Relaxed crystal structures

Ga4As2O9 (Pbam), relaxed in r2SCAN+rVV10:
{"group": "Pbam", "cell": {"a": 7.848, "b": 8.063, "c": 5.759}, "sites": [["As", "4g", 0.1924, 0.1909, 0], ["Ga", "4f", 0.5, 0, 0.2544], ["Ga", "4h", 0.3478, 0.338, 0.5], ["O", "2b", 0, 0, 0.5], ["O", "8i", 0.3503, 0.2017, 0.2319], ["O", "4h", 0.1211, 0.3942, 0.5], ["O", "4g", 0.1439, 0.4109, 0]]}

GaAsO4 (P-421m), relaxed in r2SCAN+rVV10:
{"group": "P-42_1m", "cell": {"a": 4.414, "c": 5.795}, "sites": [["Ga", "2c", 0, 0.5, 0.1224], ["As", "2c", 0, 0.5, 0.6256], ["O", "4e", 0.3104, 0.8104, 0.143], ["O", "4e", 0.3027, 0.8027, 0.6123]]}

Ga13As5O32 (P-1), relaxed in r2SCAN+rVV10:
{"group": "P-1", "cell": {"a": 9.985, "b": 5.91, "c": 8.833, "alpha": 80.31, "beta": 77.63, "gamma": 89.79}, "sites": [["Ga", "1a", 0, 0, 0], ["As", "1c", 0, 0.5, 0], ["Ga", "2i", 0.6803, 0.2214, 0.1123], ["As", "2i", 0.6759, 0.726, 0.1124], ["Ga", "2i", 0.3641, 0.4456, 0.2264], ["As", "2i", 0.3596, 0.9347, 0.2306], ["Ga", "2i", 0.0493, 0.1705, 0.3398], ["Ga", "2i", 0.0538, 0.6583, 0.3405], ["Ga", "2i", 0.7362, 0.8954, 0.4325], ["Ga", "2i", 0.7351, 0.39, 0.4278], ["O", "2i", -0.0015, 0.2327, 0.1385], ["O", "2i", 0.0169, 0.6994, 0.1325], ["O", "2i", 0.7971, 0.9605, 0.0741], ["O", "2i", 0.8048, 0.5031, 0.064], ["O", "2i", 0.5496, 0.9463, 0.1692], ["O", "2i", 0.5619, 0.4788, 0.1572], ["O", "2i", 0.3558, 0.2128, 0.0902], ["O", "2i", 0.3486, 0.7413, 0.0974], ["O", "2i", 0.3775, 0.1372, 0.3657], ["O", "2i", 0.3743, 0.6738, 0.3728], ["O", "2i", 0.6971, 0.1671, 0.3274], ["O", "2i", 0.6929, 0.6694, 0.3296], ["O", "2i", 0.1759, 0.9282, 0.2973], ["O", "2i", 0.1753, 0.4167, 0.3118], ["O", "2i", 0.9243, 0.8957, 0.4201], ["O", "2i", 0.9191, 0.3923, 0.43]]}

Ga7As3O18 (P-1), relaxed in r2SCAN+rVV10:
{"group": "P-1", "cell": {"a": 5.296, "b": 6.976, "c": 8.761, "alpha": 93.53, "beta": 113.71, "gamma": 106.88}, "sites": [["As", "1a", 0, 0, 0], ["Ga", "1c", 0, 0.5, 0], ["Ga", "2i", 0.5578, 0.3259, 0.2092], ["As", "2i", 0.557, 0.8127, 0.2022], ["Ga", "2i", 0.1487, 0.6399, 0.4137], ["Ga", "2i", 0.1325, 0.1566, 0.4014], ["O", "2i", 0.2668, 1.0301, 0.5873], ["O", "2i", 0.7619, 0.3376, 0.7718], ["O", "2i", 0.3625, 0.661, 0.9898], ["O", "2i", 0.9023, 0.9729, 0.1866], ["O", "2i", 0.4873, 0.3001, 0.4088], ["O", "2i", 0.2548, 0.3681, 0.7164], ["O", "2i", 0.8526, 0.7286, 0.9283], ["O", "2i", 0.3814, 0.0135, 0.1323], ["O", "2i", 0.9558, 0.3536, 0.3759]]}

Ga7As3O18 (P-1), relaxed in r2SCAN+rVV10:
{"group": "P-1", "cell": {"a": 5.343, "b": 6.886, "c": 8.578, "alpha": 97.32, "beta": 111.78, "gamma": 107.89}, "sites": [["Ga", "1a", 0, 0, 0], ["As", "1c", 0, 0.5, 0], ["As", "2i", 0.5724, 0.3466, 0.2218], ["Ga", "2i", 0.5682, 0.856, 0.2051], ["Ga", "2i", 0.1511, 0.6884, 0.4173], ["Ga", "2i", 0.1433, 0.1677, 0.4092], ["O", "2i", 0.2452, 0.9783, 0.5418], ["O", "2i", 0.7958, 0.3097, 0.7882], ["O", "2i", 0.3264, 0.6434, 0.9682], ["O", "2i", 0.9193, 0.9789, 0.1943], ["O", "2i", 0.5031, 0.323, 0.416], ["O", "2i", 0.2735, 0.3644, 0.693], ["O", "2i", 0.8132, 0.6783, 0.9101], ["O", "2i", 0.4141, 0.0661, 0.1377], ["O", "2i", 0.9472, 0.3695, 0.3588]]}

Ga7As3O18 (P-1), relaxed in r2SCAN:
{"group": "P-1", "cell": {"a": 5.314, "b": 7.017, "c": 8.843, "alpha": 92.46, "beta": 114.34, "gamma": 107.16}, "sites": [["As", "1a", 0, 0, 0], ["Ga", "1c", 0, 0.5, 0], ["Ga", "2i", 0.5586, 0.3212, 0.2096], ["As", "2i", 0.5581, 0.8079, 0.1998], ["Ga", "2i", 0.148, 0.6346, 0.4096], ["Ga", "2i", 0.1292, 0.1531, 0.3991], ["O", "2i", 0.2645, 0.0393, 0.5931], ["O", "2i", 0.7588, 0.3443, 0.7732], ["O", "2i", 0.3598, 0.6635, 0.9883], ["O", "2i", 0.9038, 0.9719, 0.1858], ["O", "2i", 0.4888, 0.2936, 0.4089], ["O", "2i", 0.254, 0.3743, 0.7223], ["O", "2i", 0.8506, 0.7302, 0.9298], ["O", "2i", 0.3807, 0.011, 0.1325], ["O", "2i", 0.9584, 0.3515, 0.3787]]}

Ga3AsO6 (R3m), relaxed in r2SCAN+rVV10:
{"group": "R3m", "cell": {"a": 7.875, "c": 6.627}, "sites": [["As", "3a", 0, 0, 0], ["Ga", "9b", 0.1406, 0.8594, 0.3456], ["O", "9b", 0.8836, 0.1164, 0.9007], ["O", "9b", 0.8769, 0.1231, 0.4344]]}

Ga7As3O18 (P2/m), relaxed in r2SCAN+rVV10:
{"group": "P2/m", "cell": {"a": 10.047, "b": 2.93, "c": 19.196, "beta": 96.69}, "sites": [["As", "1a", 0, 0, 0], ["As", "1c", 0, 0, 0.5], ["As", "2m", 0.4383, 0, 0.1], ["As", "2m", 0.5893, 0, 0.4008], ["Ga", "2n", 0.7244, 0.5, 0.057], ["Ga", "2n", 0.1614, 0.5, 0.1549], ["Ga", "2m", 0.8753, 0, 0.1993], ["Ga", "2n", 0.2863, 0.5, 0.4455], ["Ga", "2n", 0.8774, 0.5, 0.3458], ["Ga", "2m", 0.1525, 0, 0.298], ["Ga", "2n", 0.4444, 0.5, 0.2592], ["O", "2n", 0.049, 0.5, 0.06], ["O", "2m", 0.8321, 0, 0.0264], ["O", "2m", 0.6034, 0, 0.076], ["O", "2n", 0.3897, 0.5, 0.0429], ["O", "2n", 0.4887, 0.5, 0.1653], ["O", "2n", 0.8103, 0.5, 0.15], ["O", "2m", 0.2766, 0, 0.1296], ["O", "2m", 0.0602, 0, 0.1859], ["O", "2m", 0.2515, 0, 0.3852], ["O", "2n", 0.4743, 0.5, 0.4094], ["O", "2n", 0.6938, 0.5, 0.38], ["O", "2m", 0.9254, 0, 0.4116], ["O", "2m", 0.8148, 0, 0.2843], ["O", "2m", 0.5225, 0, 0.3019], ["O", "2n", 0.0405, 0.5, 0.3045], ["O", "2n", 0.2627, 0.5, 0.253], ["O", "2m", 0.3499, 0, 0.5105], ["O", "2n", 0.1091, 0.5, 0.4805]]}

Ga7As3O18 (P21/c), relaxed in r2SCAN+rVV10:
{"group": "P2_1/n", "cell": {"a": 16.577, "b": 4.869, "c": 6.891, "beta": 106.99}, "sites": [["As", "2a", 0, 0, 0], ["Ga", "2d", 0, 0, 0.5], ["Ga", "4e", 0.0777, 0.4951, 0.8931], ["Ga", "4e", 0.0798, 0.5091, 0.4066], ["As", "4e", 0.2179, 0.0035, 0.5665], ["Ga", "4e", 0.2149, -0.0062, 0.0775], ["O", "4e", 0.0004, 0.8132, 0.7622], ["O", "4e", 0.0438, 0.34, 0.6247], ["O", "4e", 0.0488, 0.6782, 0.1253], ["O", "4e", 0.1153, 0.8534, 0.5364], ["O", "4e", 0.102, 0.1459, 0.0182], ["O", "4e", 0.1767, 0.3097, 0.4229], ["O", "4e", 0.1801, 0.661, 0.9241], ["O", "4e", 0.2234, 0.8254, 0.3357], ["O", "4e", 0.2232, 0.1803, 0.809]]}
